Relaxed point defects in WN4Si2 (R3m)

Each is one defect in a periodic cell, named by the atoms that it adds and removes. Nearby atoms may have rearranged, and its site needn't be the most stable one. Unless it was free, the lattice is the bulk crystal's, which may come from another functional.

One N vacancy (N47Si24W12, charge -3), loosely relaxed in r2SCAN+rVV10:
83
Lattice="8.654 -4.9964 0 0 9.9927 0 -2.8847 3.3309 10.0134" pbc="T T T"
N 5.766 3.331 1.19
N 5.771 -1.67 1.262
N 1.447 0.836 1.262
N 4.34 0.807 1.256
N 7.204 0.809 1.253
N 0.001 3.331 1.264
N 2.869 3.352 1.256
N 1.437 5.832 1.269
N 4.302 5.832 1.26
N 7.239 5.831 1.254
N 0.014 8.348 1.251
N 2.885 8.329 1.269
Si 5.77 3.33 2.923
Si 5.77 -1.665 2.996
Si 1.443 0.832 2.995
Si 4.331 0.831 2.977
Si 7.212 0.831 2.974
Si 0.001 3.331 2.998
Si 2.885 3.335 2.977
Si 1.446 5.83 3.008
Si 4.323 5.829 2.988
Si 7.215 5.827 2.976
Si 0.002 8.329 2.973
Si 2.886 8.326 3.01
N 7.213 -2.501 3.506
N 2.888 0.004 3.509
N 5.773 0.001 3.509
N 1.445 2.498 3.506
N 4.334 2.501 3.474
N 7.207 2.501 3.473
N -0.001 4.996 3.51
N 2.887 4.992 3.511
N 5.773 4.988 3.476
N 1.439 7.498 3.506
N 4.332 7.495 3.507
N 0.002 9.992 3.508
N 5.771 -1.665 6.49
N 1.442 0.837 6.484
N 4.33 0.838 6.483
N -0.003 3.327 6.483
N 2.886 3.329 6.49
N 5.776 3.326 6.485
N -1.445 5.828 6.483
N 0.001 8.327 6.491
N -1.434 10.824 6.484
N 1.462 5.839 6.587
N 4.317 5.835 6.578
N 2.885 8.308 6.587
Si 4.301 -0.854 6.992
Si 0 1.666 6.996
Si 2.885 1.667 6.993
Si 5.77 1.666 6.993
Si -1.444 4.163 6.993
Si 1.449 4.197 6.991
Si 4.324 4.197 6.989
Si 0.034 6.65 6.992
Si 5.738 6.649 6.991
Si 1.47 9.139 6.994
Si -1.439 9.158 6.993
Si 2.886 6.66 7.947
N 4.363 -0.791 8.736
N 0.001 1.667 8.741
N 2.884 1.66 8.738
N 5.77 1.666 8.739
N 1.427 4.112 8.735
N 4.345 4.114 8.736
N -1.437 4.169 8.738
N -0.051 6.676 8.737
N 5.822 6.673 8.737
N -1.447 9.164 8.739
N 1.406 9.201 8.739
W 1.434 5.824 9.942
W 4.327 5.83 9.94
W 2.885 8.332 9.941
W 4.331 0.83 10.006
W -2.88 3.332 9.999
W 0.006 3.332 10.007
W 2.888 3.327 10
W 5.769 3.328 10.007
W -1.44 5.835 10.006
W -0.005 8.331 10.004
W -1.438 10.828 10.008
W 1.439 10.823 10.009

One N vacancy (N47Si24W12, charge -1), loosely relaxed in r2SCAN+rVV10:
83
Lattice="8.654 -4.9964 0 0 9.9927 0 -2.8847 3.3309 10.0134" pbc="T T T"
W 7.203 -2.506 0.007
W 5.758 0.004 0.007
W 8.632 -0.008 0.02
W 1.439 2.489 0.007
W 7.198 2.5 0.005
W 8.648 4.991 0.001
N 5.755 -1.669 1.27
N 1.439 0.821 1.27
N 4.314 0.832 1.27
N 7.192 0.838 1.284
N -0.009 3.316 1.281
N 2.876 3.327 1.269
N 5.755 3.339 1.265
N 1.424 5.822 1.271
N 4.308 5.827 1.264
N 7.199 5.823 1.273
N -0.013 8.323 1.273
N 2.871 8.315 1.263
Si 5.758 -1.67 3.012
Si 1.435 0.828 3.012
Si 4.318 0.828 3.013
Si 7.199 0.829 3.024
Si -0.009 3.325 3.021
Si 2.875 3.328 3.012
Si 5.757 3.33 2.998
Si 1.43 5.824 3.012
Si 4.313 5.826 3.008
Si 7.202 5.826 3.017
Si -0.01 8.325 3.017
Si 2.874 8.322 3.006
N 7.2 -2.502 3.52
N 2.877 -0.007 3.514
N 5.757 -0.006 3.52
N 1.437 2.492 3.519
N 4.322 2.496 3.518
N 7.195 2.5 3.525
N -0.01 4.992 3.521
N 2.873 4.992 3.513
N 5.756 4.99 3.519
N 1.432 7.49 3.515
N 4.315 7.49 3.512
N -0.008 9.991 3.516
N 5.796 -1.665 6.504
N 1.491 0.861 6.501
N 4.422 0.897 6.513
N 0.06 3.291 6.504
N 2.975 3.38 6.511
N -1.351 5.719 6.473
N 1.458 5.851 6.504
N 4.281 5.96 6.476
N -0.032 8.35 6.484
N 2.884 8.399 6.502
N -1.444 10.781 6.487
Si 4.365 -0.789 6.997
Si 0.004 1.619 6.987
Si 2.955 1.709 7.003
Si 5.969 1.696 7.027
Si -1.391 4.107 7.005
Si 1.494 4.175 6.997
Si 4.441 4.312 7.018
Si 5.785 6.648 6.984
Si -0.005 6.682 6.983
Si 2.865 6.735 7.004
Si -1.712 8.988 6.982
Si 1.408 9.189 6.985
N 4.326 -0.83 8.75
N -0.015 1.647 8.745
N 1.44 4.164 8.749
N -0.014 6.661 8.745
N 5.757 6.655 8.747
N -1.507 9.126 8.749
N 1.417 9.161 8.743
N 5.762 1.646 8.778
N 2.886 1.67 8.755
N -1.44 4.146 8.754
N 4.304 4.171 8.776
N 2.869 6.68 8.754
W -0.005 3.318 10.012
W 1.433 5.829 10.011
W -0.025 8.319 10.004
W 2.869 8.337 10.011
W -1.466 10.812 10.004
W 1.432 10.821 10.009

One N vacancy (N47Si24W12, charge -2, atomic moments summing to 0.5 μB), loosely relaxed in r2SCAN+rVV10:
83
Lattice="8.654 -4.9964 0 0 9.9927 0 -2.8847 3.3309 10.0134" pbc="T T T"
W 7.211 -2.498 0.003
W 2.879 -0.004 0
W 5.767 0.003 0.004
W 8.643 -0.006 0.012
W 1.434 2.494 0.006
W 4.312 2.502 0.001
W 7.201 2.499 0.006
W 5.762 4.998 -0.001
W 8.649 4.985 0.003
W 4.324 7.494 -0.001
N 5.763 -1.667 1.275
N 1.438 0.825 1.272
N 4.319 0.835 1.273
N 7.2 0.836 1.287
N -0.006 3.322 1.285
N 2.876 3.333 1.274
N 5.757 3.335 1.269
N 1.433 5.827 1.277
N 4.319 5.829 1.27
N 7.204 5.825 1.275
N -0.006 8.321 1.276
N 2.88 8.323 1.269
Si 5.762 -1.668 3.011
Si 1.438 0.83 3.009
Si 4.322 0.83 3.013
Si 7.203 0.831 3.024
Si -0.005 3.327 3.02
Si 2.878 3.33 3.013
Si 5.762 3.33 3
Si 1.436 5.828 3.014
Si 4.318 5.828 3.01
Si 7.207 5.827 3.015
Si -0.005 8.327 3.016
Si 2.879 8.325 3.007
N 7.204 -2.5 3.521
N 2.88 -0.004 3.515
N 5.762 -0.005 3.52
N 1.44 2.494 3.521
N 4.325 2.498 3.52
N 7.201 2.501 3.526
N -0.005 4.994 3.522
N 2.878 4.995 3.516
N 5.762 4.991 3.519
N 1.438 7.493 3.517
N 4.32 7.492 3.515
N -0.003 9.993 3.516
N 5.779 -1.699 6.513
N 4.376 0.831 6.496
N 1.489 0.862 6.51
N 0.031 3.317 6.51
N 2.908 3.375 6.496
N -1.416 5.748 6.479
N 1.42 5.854 6.513
N 4.271 5.894 6.481
N 0.012 8.363 6.478
N 2.886 8.36 6.508
N -1.408 10.818 6.482
Si 4.353 -0.822 6.995
Si 0.015 1.646 6.989
Si 2.961 1.71 6.99
Si 5.866 1.795 6.994
Si -1.43 4.127 6.998
Si 1.465 4.182 6.995
Si 4.481 4.183 6.994
Si 5.775 6.596 6.98
Si -0.055 6.701 6.978
Si 2.86 6.693 6.998
Si -1.661 9.03 6.964
Si 1.431 9.185 6.987
N -0.001 1.66 8.75
N 5.763 6.643 8.749
N -0.021 6.669 8.748
N 1.433 9.165 8.749
N 4.328 -0.835 8.754
N 2.895 1.674 8.753
N 5.765 1.655 8.777
N -1.446 4.151 8.755
N 1.438 4.169 8.754
N 4.314 4.171 8.781
N 2.869 6.67 8.755
N -1.479 9.144 8.753
W -0.019 8.33 10.008
W -1.449 10.815 10.008

One Si vacancy (N48Si23W12, charge -4), loosely relaxed in r2SCAN+rVV10:
83
Lattice="8.654 -4.9964 0 0 9.9927 0 -2.8847 3.3309 10.0134" pbc="T T T"
W 7.208 -2.502 0.001
W 2.887 0.005 0.006
W 1.449 2.495 0
W 4.353 2.508 0
W 7.183 2.515 -0.001
W 0 5.005 0.006
W 2.89 4.996 0.001
W 5.77 4.972 0.004
W 1.436 7.491 0.012
W 4.33 7.491 0.013
N 5.774 -1.657 1.274
N 1.435 0.83 1.272
N 4.331 0.836 1.274
N 7.207 0.837 1.273
N 0.001 3.328 1.274
N 2.888 3.327 1.275
N 5.768 3.33 1.312
N 1.443 5.826 1.289
N 4.329 5.826 1.291
N 7.213 5.83 1.274
N -0.008 8.331 1.276
N 2.884 8.33 1.292
Si 5.768 -1.664 3.007
Si 1.442 0.834 3.003
Si 4.326 0.837 3.003
Si 7.211 0.834 3.002
Si -0.001 3.331 3.004
Si 2.887 3.333 3.006
Si 5.772 3.332 3.034
Si 1.443 5.828 3.04
Si 4.33 5.829 3.039
Si 7.212 5.828 3.003
Si 0.001 8.326 3.006
Si 2.885 8.329 3.041
N 7.212 -2.498 3.513
N 2.885 0.014 3.506
N 5.769 0.003 3.514
N 1.441 2.499 3.512
N 4.326 2.497 3.53
N 7.217 2.494 3.529
N -0.01 4.99 3.506
N 2.887 4.988 3.515
N 5.782 4.996 3.522
N 1.436 7.498 3.514
N 4.336 7.5 3.514
N 0.002 9.994 3.514
N 1.286 5.738 6.337
N 4.479 5.741 6.338
N 2.882 8.504 6.338
N 5.771 -1.664 6.508
N 1.426 0.86 6.527
N 4.343 0.862 6.524
N -0.019 3.301 6.524
N 2.885 3.326 6.509
N 5.787 3.303 6.524
N -1.473 5.826 6.524
N -0.003 8.33 6.512
N -1.41 10.824 6.527
Si 4.26 -0.871 6.953
Si -0.001 1.665 7.024
Si 2.883 1.669 6.995
Si 5.77 1.665 7.018
Si -1.448 4.16 6.993
Si 1.443 4.237 6.953
Si 4.325 4.24 6.954
Si 0.066 6.626 6.956
Si 5.702 6.624 6.955
Si 1.506 9.121 6.959
Si -1.439 9.158 6.998
N 4.322 -0.835 8.742
N 1.443 4.168 8.743
N 4.325 4.17 8.744
N 0.007 6.663 8.747
N 5.763 6.662 8.747
N -0.001 1.663 8.777
N 2.883 1.665 8.759
N 5.771 1.668 8.77
N -1.441 4.162 8.757
N 2.88 6.667 8.843
N -1.443 9.163 8.763
N 1.444 9.158 8.752
W 2.883 3.342 10.003
W 5.759 8.325 10.003

One Si vacancy (N48Si23W12, charge -3, atomic moments summing to 0.8 μB), loosely relaxed in r2SCAN+rVV10:
83
Lattice="8.654 -4.9964 0 0 9.9927 0 -2.8847 3.3309 10.0134" pbc="T T T"
W 7.216 -2.503 -0.001
W 2.891 -0.003 0.004
W 8.648 0.001 0.005
W 2.88 5 0.003
W 1.44 7.501 0.011
W 4.32 7.488 0.01
N 5.773 -1.671 1.271
N 1.446 0.839 1.269
N 4.334 0.832 1.267
N 7.206 0.832 1.268
N 0 3.328 1.271
N 2.884 3.331 1.272
N 5.77 3.328 1.302
N 1.433 5.832 1.285
N 4.324 5.827 1.286
N 7.218 5.829 1.267
N -0.004 8.335 1.272
N 2.885 8.331 1.288
Si 5.768 -1.667 3.01
Si 1.444 0.836 3.006
Si 4.328 0.836 3.004
Si 7.21 0.833 3.005
Si -0.001 3.331 3.008
Si 2.886 3.334 3.009
Si 5.772 3.331 3.03
Si 1.441 5.83 3.042
Si 4.328 5.829 3.041
Si 7.213 5.828 3.004
Si 0.002 8.328 3.009
Si 2.885 8.329 3.044
N 7.213 -2.5 3.51
N 2.887 0.014 3.504
N 5.769 0.001 3.51
N 1.442 2.5 3.51
N 4.326 2.497 3.521
N 7.217 2.494 3.522
N -0.01 4.99 3.505
N 2.885 4.99 3.512
N 5.782 4.996 3.515
N 1.436 7.499 3.512
N 4.334 7.499 3.513
N 0.004 9.995 3.51
N 1.3 5.747 6.354
N 4.467 5.748 6.356
N 2.882 8.489 6.358
N 5.774 -1.662 6.513
N 1.425 0.856 6.527
N 4.342 0.858 6.524
N -0.015 3.302 6.525
N 2.883 3.323 6.513
N 5.783 3.306 6.525
N -1.472 5.83 6.524
N -0.007 8.331 6.517
N -1.414 10.826 6.528
Si 1.443 4.236 6.949
Si 4.323 4.236 6.95
Si 4.264 -0.871 6.95
Si -0.002 1.665 7.018
Si 2.882 1.665 6.992
Si 5.768 1.666 7.013
Si -1.444 4.164 6.99
Si 0.064 6.628 6.95
Si 5.704 6.628 6.951
Si 1.502 9.121 6.955
Si -1.443 9.16 6.997
N 4.331 -0.834 8.751
N -0.001 1.664 8.778
N 2.88 1.652 8.76
N 5.77 1.668 8.771
N -1.432 4.171 8.758
N 1.447 4.159 8.75
N 4.322 4.161 8.75
N -0.001 6.672 8.751
N 5.772 6.669 8.752
N -1.451 9.168 8.766
N 1.433 9.16 8.757
N 2.885 6.664 8.871
W -2.877 3.335 10.005
W 2.886 3.322 10.004
W -1.438 5.837 10.012
W 1.454 5.838 10.004
W 4.317 5.837 10.005
W 2.881 8.313 10.009

One W vacancy (N48Si24W11, charge -4), loosely relaxed in r2SCAN+rVV10:
83
Lattice="8.654 -4.9964 0 0 9.9927 0 -2.8847 3.3309 10.0134" pbc="T T T"
N 5.754 -1.65 1.264
N 4.352 0.841 1.269
N 7.209 0.807 1.268
N 1.562 0.9 1.263
N 0.006 3.314 1.27
N 2.905 3.348 1.266
N 5.787 3.335 1.269
N 1.448 5.804 1.268
N 4.307 5.834 1.265
N 7.1 5.895 1.262
N 0.004 8.191 1.26
N 2.871 8.337 1.266
Si 1.455 0.837 2.929
Si 7.206 5.834 2.93
Si 0.003 8.315 2.926
Si 5.778 -1.668 2.993
Si 4.325 0.829 2.998
Si 7.214 0.838 2.998
Si 0.003 3.326 3
Si 2.881 3.327 2.994
Si 5.777 3.332 2.998
Si 1.445 5.834 2.996
Si 4.335 5.825 2.994
Si 2.884 8.329 2.996
N 0.004 9.991 3.443
N 7.218 -2.494 3.524
N 2.89 -0.007 3.525
N 5.772 -0.001 3.519
N 1.443 2.502 3.527
N 4.327 2.497 3.516
N 7.21 2.498 3.527
N 0.004 4.999 3.516
N 2.888 4.995 3.518
N 5.77 4.989 3.524
N 1.452 7.494 3.524
N 4.334 7.492 3.511
N 1.449 0.829 6.496
N 4.332 0.836 6.481
N 0.005 3.322 6.478
N 2.887 3.329 6.486
N 5.771 3.332 6.489
N -1.444 5.831 6.476
N 1.441 5.826 6.489
N 4.323 5.828 6.477
N 0.004 8.324 6.487
N 2.886 8.32 6.482
N -1.431 10.823 6.477
N 5.771 -1.668 6.56
Si -0.002 1.666 7.013
Si 2.892 1.662 7.017
Si 5.772 1.659 7.011
Si 1.438 4.159 7.013
Si 4.329 4.168 7.013
Si -0.005 6.657 7.013
Si 2.891 6.662 7.011
Si -1.439 9.164 7.011
Si 1.45 9.155 7.015
Si 4.321 -0.829 7.082
Si -1.431 4.167 7.079
Si 5.773 6.648 7.078
N 4.215 -0.767 8.747
N 5.774 1.649 8.738
N -0.012 1.675 8.741
N 2.87 1.682 8.744
N 4.323 4.139 8.74
N -1.322 4.23 8.743
N 1.468 4.173 8.738
N 5.772 6.523 8.742
N 0.021 6.679 8.74
N 2.902 6.667 8.738
N -1.437 9.134 8.738
N 1.424 9.165 8.743
W 4.318 0.802 10.011
W 2.887 3.331 10.011
W -0.011 3.362 10.01
W -1.423 5.797 10.008
W 1.466 5.838 10.01
W 4.363 5.826 10.01
W -2.883 8.303 10.01
W 0.003 8.328 10.009
W 2.909 8.35 10.012
W -1.47 10.82 10.008
W 1.422 10.834 10.01

One W vacancy (N48Si24W11, charge -5, atomic moments summing to 0.8 μB), loosely relaxed in r2SCAN+rVV10:
83
Lattice="8.654 -4.9964 0 0 9.9927 0 -2.8847 3.3309 10.0134" pbc="T T T"
N 5.76 -1.654 1.266
N 4.346 0.837 1.267
N 7.209 0.815 1.268
N 1.56 0.898 1.278
N 0.004 3.325 1.276
N 2.899 3.344 1.266
N 5.777 3.332 1.274
N 1.448 5.811 1.266
N 4.313 5.831 1.266
N 7.102 5.893 1.279
N 0.003 8.193 1.277
N 2.882 8.329 1.273
Si 1.451 0.834 2.933
Si 7.21 5.832 2.934
Si 0.004 8.321 2.931
Si 5.783 -1.671 2.992
Si 4.321 0.827 2.993
Si 7.214 0.844 2.994
Si 0.003 3.33 3.003
Si 2.877 3.325 2.991
Si 5.773 3.331 3
Si 1.445 5.84 2.991
Si 4.339 5.822 2.992
Si 2.887 8.327 3
N 7.222 -2.49 3.532
N 2.892 -0.012 3.534
N 5.772 -0.001 3.517
N 1.44 2.505 3.534
N 4.322 2.494 3.518
N 7.205 2.501 3.534
N 0.003 5.005 3.519
N 2.887 4.995 3.517
N 5.769 4.985 3.533
N 1.457 7.496 3.533
N 4.338 7.489 3.514
N 0.004 9.992 3.482
N 5.772 -1.668 6.52
N 1.455 0.825 6.492
N 4.337 0.839 6.472
N 0.008 3.317 6.471
N 2.887 3.328 6.488
N 5.771 3.338 6.486
N -1.447 5.834 6.469
N 1.436 5.822 6.486
N 4.318 5.829 6.469
N 0.004 8.325 6.489
N 2.885 8.314 6.472
N -1.427 10.824 6.47
Si 0.002 1.663 7.008
Si 2.897 1.658 7.02
Si 5.772 1.663 7.008
Si 1.435 4.156 7.018
Si 4.329 4.173 7.017
Si -0.008 6.655 7.017
Si 2.887 6.66 7.008
Si -1.439 9.169 7.015
Si 1.455 9.151 7.018
Si 4.325 -0.833 7.076
Si -1.435 4.163 7.074
Si 5.773 6.653 7.073
N 4.218 -0.768 8.729
N -0.001 1.667 8.733
N 2.876 1.678 8.743
N 5.773 1.66 8.732
N 4.323 4.146 8.74
N -1.325 4.229 8.727
N 1.462 4.169 8.741
N 5.772 6.527 8.726
N 0.014 6.675 8.74
N 2.891 6.663 8.733
N -1.438 9.142 8.739
N 1.429 9.162 8.742
W 1.429 0.84 10.011
W 4.335 0.804 10.012
W -0.019 3.341 10.01
W 2.887 3.329 10.011
W -1.441 5.8 10.011
W 1.46 5.837 10.011
W 4.353 5.843 10.01
W -2.883 8.308 10.01
W 0.003 8.329 10.01
W 2.914 8.337 10.011
W -1.46 10.836 10.01

One interstitial N atom (N49Si24W12, charge +1), loosely relaxed in r2SCAN+rVV10:
85
Lattice="8.654 -4.9964 0 0 9.9927 0 -2.8847 3.3309 10.0134" pbc="T T T"
W 7.217 -2.485 0.002
W 2.863 0.01 0.003
W 5.793 0.013 -0.001
W 1.44 7.508 0.004
W 4.331 7.459 0.056
N 4.342 5.587 1.019
N 1.426 0.851 1.247
N 7.229 0.852 1.244
N 0.002 3.338 1.249
N 2.874 3.332 1.241
N 5.78 3.333 1.239
N 1.478 5.827 1.248
N 7.174 5.825 1.243
N -0.002 8.336 1.248
N 5.81 -1.589 1.273
N 4.327 0.839 1.254
N 2.85 8.393 1.28
N 4.368 6.498 1.952
Si 1.428 0.884 3
Si 4.325 0.879 3.012
Si 7.219 0.881 2.999
Si -0.009 3.369 3.004
Si 2.889 3.378 3.01
Si 5.761 3.378 3.01
Si 1.462 5.864 3.004
Si 7.182 5.863 3
Si 0.001 8.366 3.003
Si 5.751 -1.613 3.078
Si 2.896 8.385 3.088
N 7.205 -2.465 3.507
N 2.867 0.076 3.509
N 5.781 0.072 3.504
N 1.437 2.546 3.493
N 4.325 2.543 3.496
N 7.213 2.543 3.491
N 0.004 5.037 3.488
N 1.444 7.529 3.511
N -0.01 10.034 3.486
N 2.872 5.019 3.607
N 5.777 5.014 3.613
Si 4.323 5.988 3.577
N 4.322 7.737 3.898
N 4.339 5.821 6.428
N 5.776 -1.671 6.493
N 1.441 0.836 6.495
N 4.317 0.834 6.489
N -0.001 3.32 6.508
N 2.887 3.32 6.506
N 5.77 3.324 6.481
N -1.454 5.817 6.473
N 1.441 5.811 6.467
N -0.007 8.315 6.46
N 2.882 8.315 6.474
N -1.432 10.828 6.496
Si 4.326 -0.838 6.964
Si 0.006 1.66 7.013
Si 2.88 1.657 7.009
Si 5.765 1.659 6.985
Si -1.443 4.159 6.994
Si 1.442 4.153 6.999
Si 4.331 4.15 6.989
Si -0.006 6.647 6.953
Si 2.879 6.65 6.959
Si 5.781 6.664 6.994
Si -1.443 9.156 6.973
Si 1.437 9.152 6.951
N 4.342 -0.812 8.717
N 5.761 1.67 8.736
N 1.44 4.142 8.749
N -1.448 4.162 8.744
N 4.338 4.167 8.735
N -0.011 6.616 8.702
N 2.902 6.605 8.698
N 5.776 6.663 8.737
N 1.44 9.144 8.686
N -1.454 9.178 8.722
N 0.011 1.664 8.785
N 2.875 1.665 8.779
W -0.034 8.27 9.92
W 2.926 8.269 9.909
W 5.762 -1.655 10
W -1.454 5.825 9.995
W 1.443 5.814 9.99
W 4.339 5.823 9.996
W -2.875 8.335 9.998

One interstitial N atom (N49Si24W12, charge -1), loosely relaxed in r2SCAN+rVV10:
85
Lattice="8.654 -4.9964 0 0 9.9927 0 -2.8847 3.3309 10.0134" pbc="T T T"
W 2.884 -0.001 0
W 5.782 -0.007 0.001
W 1.435 2.502 0.002
N 2.896 3.327 1.235
N 5.776 3.335 1.226
N 1.445 5.838 1.214
N 4.349 5.832 1.218
N 7.212 5.828 1.236
N -0.008 8.338 1.23
N 2.895 8.327 1.244
N 5.772 -1.671 1.257
N 1.445 0.836 1.26
N 4.34 0.838 1.252
N 7.226 0.84 1.259
N 0.001 3.347 1.271
Si 4.357 5.836 2.947
Si 5.789 -1.657 3.002
Si 1.465 0.847 3.004
Si 4.357 0.842 2.992
Si 7.258 0.847 2.998
Si 2.915 3.342 2.962
Si 5.793 3.343 2.977
Si 0.033 3.363 3.009
Si 7.237 5.844 2.979
Si 0.02 8.341 2.959
Si 2.899 8.339 2.976
N 2.972 4.976 3.421
N 7.237 -2.486 3.496
N 2.914 0.016 3.49
N 5.801 0.01 3.497
N 1.474 2.517 3.502
N 4.358 2.505 3.482
N 7.236 2.515 3.489
N 5.801 5.009 3.471
N 4.341 7.497 3.488
N 1.453 7.574 3.474
N 0.018 10.009 3.486
N 0.012 5.005 3.593
Si 1.524 5.863 3.792
N 1.995 5.962 5.449
N 5.761 -1.668 6.482
N 1.427 0.823 6.478
N 4.297 0.835 6.478
N -0.033 3.293 6.491
N 2.856 3.332 6.503
N 5.748 3.319 6.477
N -1.515 5.83 6.493
N 4.405 5.808 6.49
N -0.024 8.316 6.477
N 2.886 8.364 6.467
N -1.444 10.817 6.47
N 1.219 5.746 6.676
Si 2.897 6.64 6.786
Si 4.318 -0.83 6.99
Si -0.016 1.636 6.999
Si 2.863 1.656 6.994
Si 5.716 1.667 7.007
Si -1.463 4.161 6.997
Si 4.318 4.168 6.998
Si 5.786 6.662 7.006
Si 1.436 9.146 6.987
Si -1.469 9.163 6.974
Si 1.393 4.07 7.073
Si -0.146 6.701 7.075
N 4.341 -0.821 8.725
N 0.002 1.665 8.735
N 2.885 1.667 8.732
N 5.764 1.674 8.743
N -1.432 4.175 8.736
N 4.327 4.155 8.736
N 2.886 6.647 8.651
N 5.787 6.672 8.735
N -1.449 9.163 8.709
N 1.432 9.161 8.72
N 1.442 4.133 8.772
N -0.036 6.672 8.768
W 1.448 0.832 9.991
W 4.327 0.838 10.004
W -2.877 3.339 9.995
W 1.455 5.834 9.98
W 4.324 5.834 9.973
W -2.862 8.345 10.012
W -0.022 8.348 10.007
W 2.889 8.316 9.959
W -1.44 10.806 10.005

One interstitial N atom (N49Si24W12, charge -3), loosely relaxed in r2SCAN+rVV10:
85
Lattice="8.654 -4.9964 0 0 9.9927 0 -2.8847 3.3309 10.0134" pbc="T T T"
W 2.883 -0.035 0.034
W 0.036 5.015 0.033
W 2.887 4.996 0.046
W 5.741 4.991 0.039
W 1.445 7.49 0.045
W 4.33 7.496 0.046
N 5.845 -1.619 1.22
N 2.888 3.247 1.22
N -0.073 8.368 1.218
N 1.433 0.8 1.276
N 4.337 0.8 1.278
N 7.237 0.854 1.276
N 0.034 3.339 1.277
N 5.738 3.341 1.308
N 1.475 5.844 1.333
N 4.294 5.848 1.337
N 7.193 5.852 1.277
N 2.886 8.293 1.333
Si 5.919 -1.578 2.939
Si 2.887 3.159 2.938
Si -0.146 8.41 2.936
Si 1.425 0.752 3.026
Si 4.346 0.753 3.025
Si 7.274 0.888 3.023
Si 0.079 3.354 3.026
Si 7.154 5.884 3.025
Si 5.694 3.354 3.05
Si 1.565 5.897 3.239
Si 4.209 5.898 3.234
Si 2.886 8.189 3.241
N 2.885 4.714 3.38
N 1.203 7.633 3.37
N 4.571 7.638 3.375
N 7.289 -2.45 3.51
N 5.852 0.044 3.511
N 1.447 2.406 3.51
N 4.323 2.406 3.521
N 7.143 2.543 3.521
N -0.078 10.032 3.51
N 2.885 -0.048 3.556
N 0.044 5.019 3.555
N 5.731 5.024 3.567
N 2.888 6.665 4.355
Si 2.886 6.659 6.029
N 5.764 -1.671 6.511
N 1.445 0.824 6.532
N 4.336 0.829 6.516
N 0.007 3.318 6.522
N 2.893 3.332 6.513
N 5.777 3.33 6.521
N -1.435 5.822 6.516
N 1.418 5.804 6.476
N 4.357 5.81 6.475
N 0.009 8.321 6.526
N 2.881 8.356 6.486
N -1.439 10.824 6.53
Si 4.314 -0.85 7.031
Si 0.003 1.658 7.045
Si 2.891 1.664 7.02
Si 5.778 1.663 7.022
Si -1.441 4.153 7.017
Si 1.453 4.173 7.03
Si 4.327 4.18 7.029
Si 0.024 6.653 7.033
Si 5.751 6.657 7.032
Si -1.434 9.157 7.037
Si 1.455 9.14 7.054
N 4.305 -0.824 8.756
N 0.003 1.649 8.778
N 2.896 1.673 8.752
N 5.79 1.677 8.754
N -1.44 4.14 8.752
N 1.44 4.147 8.755
N 4.35 4.178 8.754
N 0.006 6.648 8.754
N 2.865 6.679 8.827
N 5.758 6.662 8.753
N -1.424 9.166 8.774
N 1.435 9.167 8.781
W 4.344 0.848 10.01
W 2.907 3.345 10.008
W -1.435 5.805 10.008
W 1.464 5.819 10.011
W 4.286 5.856 10.008
W 5.748 8.331 10.008

One interstitial N atom (N49Si24W12, charge -2, atomic moments summing to 0.9 μB), loosely relaxed in r2SCAN+rVV10:
85
Lattice="8.654 -4.9964 0 0 9.9927 0 -2.8847 3.3309 10.0134" pbc="T T T"
W 2.891 -0.042 0.033
W 0.032 5.011 0.033
W 2.883 4.998 0.043
W 5.736 4.994 0.04
W 1.444 7.498 0.041
W 4.326 7.494 0.043
N 5.842 -1.629 1.213
N 2.885 3.252 1.214
N -0.069 8.371 1.212
N 1.441 0.804 1.271
N 4.338 0.797 1.272
N 7.236 0.85 1.271
N 0.032 3.339 1.27
N 5.741 3.342 1.313
N 1.47 5.846 1.32
N 4.292 5.849 1.326
N 7.195 5.851 1.272
N 2.886 8.295 1.318
Si 5.919 -1.58 2.939
Si 2.887 3.159 2.94
Si -0.148 8.412 2.938
Si 1.426 0.753 3.027
Si 4.347 0.753 3.027
Si 7.273 0.887 3.027
Si 0.079 3.355 3.027
Si 7.154 5.883 3.028
Si 5.694 3.355 3.059
Si 1.563 5.898 3.237
Si 4.209 5.898 3.237
Si 2.885 8.19 3.241
N 2.886 4.717 3.37
N 1.205 7.632 3.356
N 4.567 7.635 3.365
N 7.289 -2.45 3.505
N 5.851 0.042 3.507
N 1.446 2.408 3.505
N 4.321 2.405 3.52
N 7.144 2.542 3.52
N -0.077 10.033 3.506
N 2.885 -0.051 3.551
N 0.046 5.02 3.55
N 5.729 5.026 3.567
N 2.883 6.665 4.348
Si 2.885 6.659 6.013
N 5.766 -1.669 6.517
N 1.444 0.821 6.533
N 4.336 0.825 6.52
N 0.01 3.32 6.525
N 2.892 3.33 6.517
N 5.774 3.33 6.524
N -1.433 5.825 6.52
N 1.427 5.809 6.491
N 4.348 5.815 6.487
N 0.007 8.322 6.529
N 2.882 8.345 6.5
N -1.442 10.826 6.532
Si 4.315 -0.852 7.031
Si 0.003 1.658 7.039
Si 2.89 1.661 7.017
Si 5.777 1.663 7.02
Si -1.438 4.156 7.015
Si 1.456 4.173 7.03
Si 4.325 4.18 7.028
Si 0.024 6.655 7.032
Si 5.75 6.659 7.03
Si -1.437 9.159 7.034
Si 1.453 9.139 7.051
N 4.308 -0.827 8.764
N 0.003 1.649 8.779
N 2.896 1.665 8.755
N 5.789 1.677 8.758
N -1.433 4.147 8.757
N 1.443 4.145 8.763
N 4.348 4.174 8.761
N 0.005 6.651 8.761
N 5.759 6.667 8.76
N -1.43 9.169 8.777
N 1.432 9.167 8.785
N 2.868 6.679 8.869
W 5.762 -1.654 10.008
W 4.351 0.842 10.009
W 2.908 3.331 10.008
W -1.439 5.813 10.009
W 1.466 5.822 10.012
W 4.293 5.849 10.01
